Relaxed structures: amorphous Fe34Co28P24Si14

A learned potential made each cell by melting and quenching, and DFT then relaxed it at 0 K.

A cell of the glass, with its volume free (28 Co, 34 Fe, 24 P and 14 Si atoms), relaxed in r2SCAN:
100
Lattice="10.448 0 0 0 10.448 0 0 0 10.448" pbc="T T T"
P 0.246 4.272 0.123
Si 6.395 5.736 0.094
Fe 6.246 0.151 0.2
Fe 0.074 6.544 0.218
Fe 10.344 9.449 0.338
Fe 8.538 4.582 0.411
Co 2.526 8.959 0.542
P 8.118 9.06 0.701
Fe 4.038 2.177 0.849
P 3.551 4.374 0.771
Si 0.046 1.328 1
P 4.654 8.384 1.038
Fe 5.888 3.837 1.343
P 7.699 2.665 1.441
Fe 1.669 3.179 1.4
Co 8.434 0.635 1.532
Fe 1.993 5.79 1.649
Co 8.055 7.015 1.573
P 0.959 8.01 1.744
P 2.376 0.99 1.765
Fe 4.329 10.277 2.085
Si 9.888 5.682 2.332
Co 5.512 6.39 2.275
Fe 6.543 9.078 2.262
Fe 9.658 3.125 2.379
Fe 3.295 7.767 2.745
Co 7.728 4.929 2.804
Fe 9.474 8.954 2.795
Si 5.019 2.12 2.874
Fe 3.702 4.102 2.939
Fe 1.744 9.707 3.006
Co 0.967 1.67 3.406
P 7.687 0.14 3.495
P 5.747 4.531 3.532
Co 1.071 4.337 3.579
Co 0.896 7.001 3.616
P 7.059 7.252 3.589
Fe 7.275 2.55 3.717
P 2.728 5.86 3.812
Co 5.568 0.422 4.178
P 3.603 9.75 4.204
Co 8.984 6.698 4.293
Co 5.194 8.268 4.262
Si 2.672 2.673 4.457
Si 9.264 4.385 4.495
P 0.236 10.325 4.464
Si 9.454 1.943 4.618
Co 4.97 3.143 5.13
Fe 8.71 9.135 5.126
Fe 4.936 6.057 5.202
Fe 7.098 4.746 5.329
Fe 2.796 7.476 5.313
Co 2.211 0.5 5.434
P 0.278 7.781 5.501
Fe 7.667 0.778 5.636
Fe 0.668 3.154 5.729
Co 2.884 4.78 5.66
P 6.258 9.493 5.81
Fe 0.396 5.603 5.862
Co 7.023 7.279 5.87
Si 4.391 1.088 6.001
P 6.946 2.71 6.304
Co 0.33 9.674 6.57
Co 4.855 7.998 6.741
Co 2.802 2.651 6.779
Si 2.84 9.175 6.816
Co 8.985 3.702 6.875
P 4.674 4.502 7.04
Fe 9.18 7.599 7.061
P 7.99 5.677 7.185
P 8.902 10.427 7.272
Si 1.166 1.179 7.447
P 1.674 4.655 7.425
Co 5.191 2.52 7.614
Fe 3.405 6.331 7.7
Co 1.31 7.688 7.684
Co 3.353 0.555 7.921
P 6.735 8.13 7.968
Co 5.896 6.119 8.078
Fe 7.519 1.489 8.217
Fe 5.733 10.254 8.163
Fe 10.086 5.445 8.368
Co 0.771 3.079 8.559
Fe 7.23 4.075 8.848
Co 3.691 8.542 8.845
Si 1.499 9.638 8.93
P 9.12 2.886 9.025
Fe 8.184 9.348 8.999
Co 9.977 0.852 9.058
Si 3.127 2.656 9.06
P 10.024 7.994 9.066
Fe 8.193 6.652 9.349
Co 4.706 4.269 9.402
Fe 2.079 4.972 9.623
P 2.097 7.136 9.664
Si 5.864 2.287 9.771
Si 3.996 0.142 10.019
Fe 1.867 1.089 10.097
Co 6.311 8.031 10.177
Fe 4.092 6.527 10.429

A cell of the glass, with its volume free (28 Co, 34 Fe, 24 P and 14 Si atoms), relaxed in r2SCAN:
100
Lattice="10.474 0 0 0 10.474 0 0 0 10.474" pbc="T T T"
Fe 0.902 1.573 0.248
Co 10.255 9.333 0.158
Fe 3.904 6.893 0.333
P 1.858 9.992 0.347
P 1.915 5.856 0.432
Fe 10.22 6.595 0.393
Fe 3.963 9.386 0.421
Fe 0.615 4.055 0.741
Fe 7.897 7.653 0.664
Fe 7.252 2.093 0.934
Co 6.445 9.987 1.119
P 9.512 2.45 1.154
P 2.671 2.925 1.344
Fe 1.792 7.967 1.347
Fe 8.367 4.468 1.441
P 5.572 8.031 1.385
Co 4.261 4.437 1.734
Fe 6.358 5.919 1.662
Fe 5.005 1.754 1.755
Co 8.887 0.29 1.999
Fe 2.849 0.699 2.027
P 10.027 8.167 2.015
P 6.196 3.594 2.25
Co 0.765 9.911 2.462
Co 1.157 5.983 2.636
Co 3.884 7.121 2.71
Fe 0.805 2.248 2.751
Co 9.017 6.494 2.85
Fe 4.682 9.532 2.993
Fe 8.343 2.412 3.136
Si 6.828 0.184 3.22
Si 10.002 4.428 3.2
P 2.48 8.732 3.389
P 2.983 5.146 3.458
Co 3.252 2.88 3.59
Co 7.396 4.684 3.627
P 4.466 1.016 3.862
P 10.293 0.598 4.004
Fe 9.179 8.892 4.034
Fe 2.242 0.371 4.3
Co 5.901 2.644 4.29
Co 4.935 5.58 4.375
Si 7.399 6.854 4.364
P 5.166 7.731 4.427
Si 0.155 6.899 4.578
Fe 8.205 0.795 4.942
Fe 1.281 4.594 4.866
Fe 2.501 6.973 4.859
Fe 10.053 2.739 4.981
Co 6.771 9.077 5.092
Co 9.127 5.273 5.227
Si 1.842 2.372 5.417
Si 7.872 3.126 5.45
Fe 4.216 9.467 5.431
P 4.702 3.75 5.83
Fe 4.044 1.555 5.931
Fe 6.642 4.942 5.922
Co 0.193 0.488 6.169
P 8.793 9.499 6.208
Co 8.021 7.351 6.475
Co 0.283 8.3 6.52
Si 2.234 10.073 6.475
P 5.946 0.051 6.614
Si 4.303 6.244 6.561
Co 2.74 4.058 6.904
Fe 6.272 2.273 7.02
Si 1.794 6.235 7.017
P 9.87 6.253 6.957
Si 0.399 3.355 7.11
Co 3.027 8.072 7.179
Fe 8.78 1.786 7.259
Co 5.646 8.229 7.337
Fe 8.639 4.141 7.592
Co 1.995 1.71 7.658
P 6.683 6.122 7.723
Co 5.084 4.552 7.912
Si 4.047 2.479 8.081
Fe 4.077 10.356 8.118
Co 9.318 9.896 8.231
P 0.114 1.194 8.462
Si 7.537 8.443 8.543
Fe 0.487 5.187 8.617
Fe 1.439 9.833 8.614
Co 6.849 0.255 8.705
Co 8.582 6.41 8.787
Si 10.174 7.938 8.825
P 7.442 2.469 8.946
Co 2.972 5.482 8.938
P 4.196 8.142 8.984
Si 1.992 3.457 9.245
Fe 1.883 7.657 9.427
Co 6.112 6.919 9.643
Fe 7.067 4.569 9.747
Co 9.009 1.265 9.875
Fe 5.321 2.87 9.964
P 9.306 4.761 9.952
P 5.244 0.574 10.144
Fe 3.182 1.391 10.062
P 4.811 5.048 10.12
P 8.172 9.864 10.369

A cell of the glass, with its volume free (28 Co, 34 Fe, 24 P and 14 Si atoms), relaxed in r2SCAN:
100
Lattice="10.4261 0 0 0 10.4261 0 0 0 10.4261" pbc="T T T"
P 7.255 3.874 0.096
Fe 6.176 8.469 0.116
P 8.352 1.41 0.159
Fe 4.118 1.254 0.454
Co 5.03 3.831 0.52
Co 6.784 5.973 0.669
Fe 2.684 5.219 0.812
Fe 9.916 0.243 0.977
Fe 1.491 1.69 0.989
Si 8.267 8.986 1.042
Co 9.046 4.619 1.058
Si 2.211 7.518 1.087
Co 0.063 8.235 1.132
Co 6.591 1.918 1.195
P 5.877 10.325 1.192
P 3.242 3.086 1.528
P 8.791 6.69 1.522
P 5.12 7.186 1.589
Fe 3.898 9.21 1.599
P 0.296 3.436 1.771
Fe 0.602 5.89 2.024
P 1.45 10.032 2.083
Co 4.605 5.215 2.45
Fe 8.884 2.415 2.461
Fe 6.932 4.118 2.453
Co 7.092 7.638 2.587
Co 7.734 0.052 2.66
Co 2.934 1.19 2.868
Fe 4.862 2.818 3.058
P 9.812 0.463 3.22
Fe 1.98 3.919 3.153
P 2.736 6.123 3.183
Co 1.914 8.153 3.224
Co 5.344 0.39 3.251
Fe 9.727 7.762 3.371
P 6.914 2.044 3.544
Fe 8.6 5.599 3.746
Fe 4.569 7.508 3.671
Si 6.22 5.835 3.907
Si 3.488 9.638 3.914
Si 10.117 3.881 4.051
P 6.92 9.118 4.134
Co 1.251 0.003 4.311
Fe 0.85 6.03 4.582
P 2.071 2.047 4.661
Fe 9.118 9.58 4.848
Co 8.065 3.324 4.928
Co 3.771 5.364 4.996
Fe 9.934 1.689 5.109
P 4.789 3.462 5.219
Co 7.026 0.672 5.292
Co 4.106 1.36 5.317
Si 0.751 8.49 5.29
Co 5.099 9.38 5.422
Si 9.096 7.256 5.56
Co 1.12 3.628 5.739
Fe 3.07 7.769 5.709
P 5.396 7.178 5.799
Co 6.074 5.041 6.014
Fe 9.494 5.027 6.261
Fe 7.193 8.65 6.298
P 2.155 5.422 6.423
Si 3.074 10.044 6.411
P 8.772 0.399 6.604
Co 1.775 1.507 6.826
Co 5.856 2.568 6.887
P 5.605 0.424 6.972
Co 0.871 7.049 6.95
P 7.616 3.933 7.091
Fe 3.526 3.621 7.205
Fe 9.53 2.603 7.297
Fe 7.58 6.516 7.267
Fe 4.402 6.211 7.529
Co 9.314 8.698 7.5
Fe 1.197 9.621 7.691
Si 1.063 3.574 8.004
Fe 5.079 8.688 7.96
Si 2.704 7.888 8.064
P 9.754 6.422 8.204
Co 3.512 0.681 8.416
Co 2.185 5.493 8.614
Si 7.444 9.148 8.615
Fe 9.26 0.595 8.712
Fe 6.132 4.639 8.712
Fe 7.495 2.435 8.87
Co 8.803 4.639 8.881
Si 4.959 2.512 8.988
Si 1.294 1.135 9.119
P 6.318 6.829 9.063
Fe 6.046 0.439 9.234
P 4.081 5.089 9.472
Fe 0.974 7.304 9.519
Fe 2.709 3.109 9.605
P 10.191 9.201 9.55
Fe 8.538 7.389 9.741
P 4.196 9.588 9.825
Fe 10.168 2.69 9.977
Co 3.812 7.37 9.979
Si 0.439 4.977 10.064
Co 1.984 9.631 10.309

A cell of the glass, with its volume free (28 Co, 34 Fe, 24 P and 14 Si atoms), relaxed in r2SCAN:
100
Lattice="10.4552 0 0 0 10.4552 0 0 0 10.4552" pbc="T T T"
Fe 10.229 0.691 0.085
Co 6.896 0.759 0.27
Fe 3.691 8.374 0.299
Si 5.323 4.218 0.436
P 8.802 4.413 0.378
Fe 0.257 5.903 0.589
Fe 0.293 3.121 0.875
P 1.674 7.628 0.873
Co 3.531 0.319 1.024
Fe 3.382 3.143 1.199
P 8.637 1.667 1.303
Fe 7.191 5.391 1.36
Si 8.807 7.408 1.47
Fe 5.825 9.202 1.493
P 1.66 1.432 1.592
P 5.288 1.57 1.618
Fe 8.66 9.839 1.743
Co 2.381 5.431 1.916
Co 1.418 9.607 1.935
P 4.676 7.255 2.027
Co 4.969 5.192 2.434
Co 8.728 3.45 2.509
P 0.395 4.622 2.53
Co 7.169 1.415 2.928
Fe 0.685 7.155 2.897
Si 3.404 9.048 2.928
Fe 10.224 1.359 2.998
Co 9.119 5.751 2.989
Co 1.846 3.14 3.148
Si 6.648 3.802 3.231
Fe 4.932 0.172 3.255
Co 4.674 2.743 3.405
P 7.081 9.676 3.378
Si 10.347 9.348 3.462
Fe 2.568 0.807 3.697
P 3.433 4.512 3.741
Si 6.988 6.194 3.686
Co 8.488 8.027 3.695
Fe 3.395 6.843 3.944
Co 5.746 8.06 3.866
Co 10.225 3.722 4.438
Co 1.823 9.036 4.626
Si 8.491 2.275 4.685
Fe 8.8 10.372 4.689
Co 7.97 4.536 4.983
Co 6.362 0.28 5.122
P 4.391 1.361 5.085
P 1.441 6.95 5.065
P 1.427 2.466 5.176
Fe 9.791 6.208 5.196
Fe 1.889 4.768 5.342
Fe 6.285 2.643 5.493
Fe 4.177 9.366 5.52
P 4.926 7.148 5.661
P 8.963 8.358 5.813
P 0.31 10.082 5.806
Fe 7.204 6.961 5.936
Fe 2.488 0.821 6.267
Fe 10.161 1.644 6.264
Si 10.184 4.109 6.646
Si 6.425 9.032 6.559
Si 7.937 0.799 6.709
P 6.816 4.759 6.746
Co 3.007 7.087 6.652
Fe 0.586 8.063 6.741
P 3.303 4.826 7.039
Fe 5.118 0.749 7.18
P 2.61 9.194 7.154
Co 8.126 3.052 7.277
Fe 1.73 3.163 7.36
Co 8.757 5.664 7.428
Fe 5.164 5.904 7.456
Co 5.503 3.265 7.728
Fe 8.762 8.23 7.989
P 3.512 2.08 8.078
Co 4.775 8.487 8.167
Fe 0.528 10.253 8.17
Co 1.67 5.603 8.388
Si 6.837 7.168 8.418
Si 10.33 2.073 8.497
Fe 6.948 10.093 8.461
P 10.406 6.917 8.701
P 6.844 1.858 8.758
Co 3.329 10.454 8.829
Co 1.887 8.096 8.947
Fe 10.142 4.407 9.035
Si 3.598 6.645 9.033
Fe 3.781 4.287 9.178
Fe 6.978 4.584 9.229
P 8.901 9.992 9.311
Fe 2.02 2.1 9.791
Co 8.596 2.552 9.803
P 5.209 9.891 9.846
Co 8.537 6.429 9.857
Fe 4.819 2.05 9.962
Si 1.686 9.997 10.217
P 1.857 4.438 10.271
Fe 5.533 6.508 10.327
Co 7.475 8.574 10.343
Co 10.201 8.466 10.366
